Relaxed point defects in YZr2N3 (I4/mmm)

Each is one defect in a periodic cell, named by the atoms that it adds and removes. Nearby atoms may have rearranged, and its site needn't be the most stable one. Unless it was free, the lattice is the bulk crystal's, which may come from another functional.

One interstitial O atom (N36OY12Zr24), relaxed in r2SCAN with the lattice free:
73
Lattice="6.6374 -6.6576 0 8.3026 1.6702 -7.04 8.3026 1.6702 7.04" pbc="T T T"
N 13.285 -3.326 -7.014
N 9.962 -0.004 -7.023
Y 8.303 1.669 -7.025
Zr 9.954 -3.349 -4.672
Zr 13.286 -3.315 -4.688
Zr 6.649 -0.031 -4.669
Zr 9.956 -0.048 -4.687
Zr 13.275 -0.004 -4.688
N 11.636 -5 -4.608
N 8.281 -1.698 -4.643
N 11.636 -1.681 -4.647
N 14.925 -1.638 -4.647
N 8.297 1.667 -4.619
N 11.626 1.671 -4.619
N 16.601 -2.975 -2.584
N 9.96 -0.344 -2.584
Zr 14.873 -4.996 -2.42
N 9.949 -3.357 -2.417
N 13.305 -3.349 -2.424
Zr 8.291 -1.705 -2.37
Zr 11.621 -1.721 -2.383
Zr 14.94 -1.598 -2.383
N 6.668 0.009 -2.41
N 13.256 0.03 -2.424
Zr 11.688 1.677 -2.42
Zr 11.609 -5.017 -2.342
O 9.962 1.669 -1.382
N 8.296 -4.986 0.017
N 11.609 -4.991 0.012
Y 6.636 -3.324 -0.01
Y 9.961 -3.322 -0.011
Y 13.276 -3.319 0.01
Y 16.6 -3.337 -0.017
Y 19.927 -3.321 0.014
N 4.973 -1.663 0.026
N 8.305 -1.656 0.003
N 11.609 -1.653 0.012
N 14.952 -1.666 0.012
N 18.256 -1.663 0.003
Y 3.317 0 0.015
Y 6.634 0.002 0.014
Y 9.961 0.018 -0.017
Y 13.285 0 0.01
Y 16.6 0.003 -0.011
N 14.952 1.672 0.012
N 14.798 -4.989 0.26
N 11.763 1.67 0.26
Zr 11.609 -4.958 2.371
Zr 14.926 -4.984 2.366
Zr 8.302 -4.941 2.353
N 9.977 -3.292 2.397
N 13.275 -3.322 2.426
N 16.599 -3.34 2.411
Zr 14.937 -1.673 2.376
Zr 8.304 -1.64 2.368
Zr 11.624 -1.646 2.376
N 6.622 0.011 2.432
N 9.962 0.021 2.411
N 13.286 0.003 2.426
Zr 11.635 1.665 2.366
N 11.59 -4.998 4.63
N 14.946 -1.674 4.621
N 8.309 -1.632 4.623
N 11.615 -1.645 4.621
N 8.299 1.669 4.646
N 11.624 1.67 4.646
Zr 9.968 -3.284 4.67
Zr 13.278 -3.323 4.692
Zr 16.599 -3.338 4.698
Zr 6.649 0.027 4.698
Zr 9.962 0.019 4.698
Zr 13.282 0.004 4.692
Y 11.623 -1.665 7.03
